Ba2Al2P2O (I4/mmm)

This crystal was built from Ba2Sc2P2O (I4/mmm; itself a constructed crystal) by replacing Sc by Al.

r2SCAN: meta-GGA DFT (VASP), gave the structure
HSE06: hybrid DFT (VASP), at the r2SCAN geometry
PBEsol: plane-wave DFT (VASP), relaxed for itself
MACE-MPA-0: machine-learned potential, relaxed for itself

Computing times, on virtual CPUs of a shared Intel Xeon server
Method | k-points | One run
r2SCAN (VASP) | 9×9×9 | 3.6 min on 2 CPUs
PBEsol (VASP) | 9×9×9 | 3.2 min on 1 CPU
SCAN (VASP) | 9×9×9 | 17 min on 1 CPU
HSE06 (VASP) | 8×8×8 | 13 min on 16 CPUs
MACE-MPA-0 | n/a | under 1 s on 1 CPU
One run is the wall time to compute the 7-atom cell from scratch, at fixed geometry with those k-points, plus any analysis of its bands, orbitals and charges, which differs between methods. HSE06 (VASP) takes its exact exchange from every second k-point along each axis.

The formation energy's elemental references include orthorhombic P. HSE06 tends to make a metal's bands too wide and its moments too large, so a GGA is often nearer to measurement. The density of states is a broadened average over interpolated bands, and can be 20% or more from the value at the Fermi level itself.

Formation energy (eV/atom): r2SCAN gives −1.283, PBEsol gives −1.201, MACE-MPA-0 gives −1.149
Volume per atom (Å³): r2SCAN gives 24.13, PBEsol gives 23.59, MACE-MPA-0 gives 25.70
Bulk modulus (GPa): MACE-MPA-0 gives 44
Density of states at E_F (states/eV per atom): r2SCAN gives 0.34, HSE06 gives 0.26, PBEsol gives 0.40

It has no band gap in r2SCAN. It has none in HSE06 either.

At 0 K, MACE-MPA-0 finds it unstable, with imaginary vibration at the zone centre (down to 69i cm⁻¹).

The crystal is tetragonal (I4/mmm). Its primitive cell in JSON:
{"lattice_angstrom": [[0.0, -3.9868, 0.0], [0.0, 0.0, -3.9868], [10.6291, -1.9934, 1.9934]], "species": ["O", "P", "P", "Al", "Al", "Ba", "Ba"], "fractional": [[0.0, 0.0, 0.0], [0.4245, 0.5755, 0.1509], [0.5755, 0.4245, 0.8491], [0.5, 0.0, 0.0], [0.0, 0.5, 0.0], [0.1488, 0.8512, 0.7024], [0.8512, 0.1488, 0.2976]]}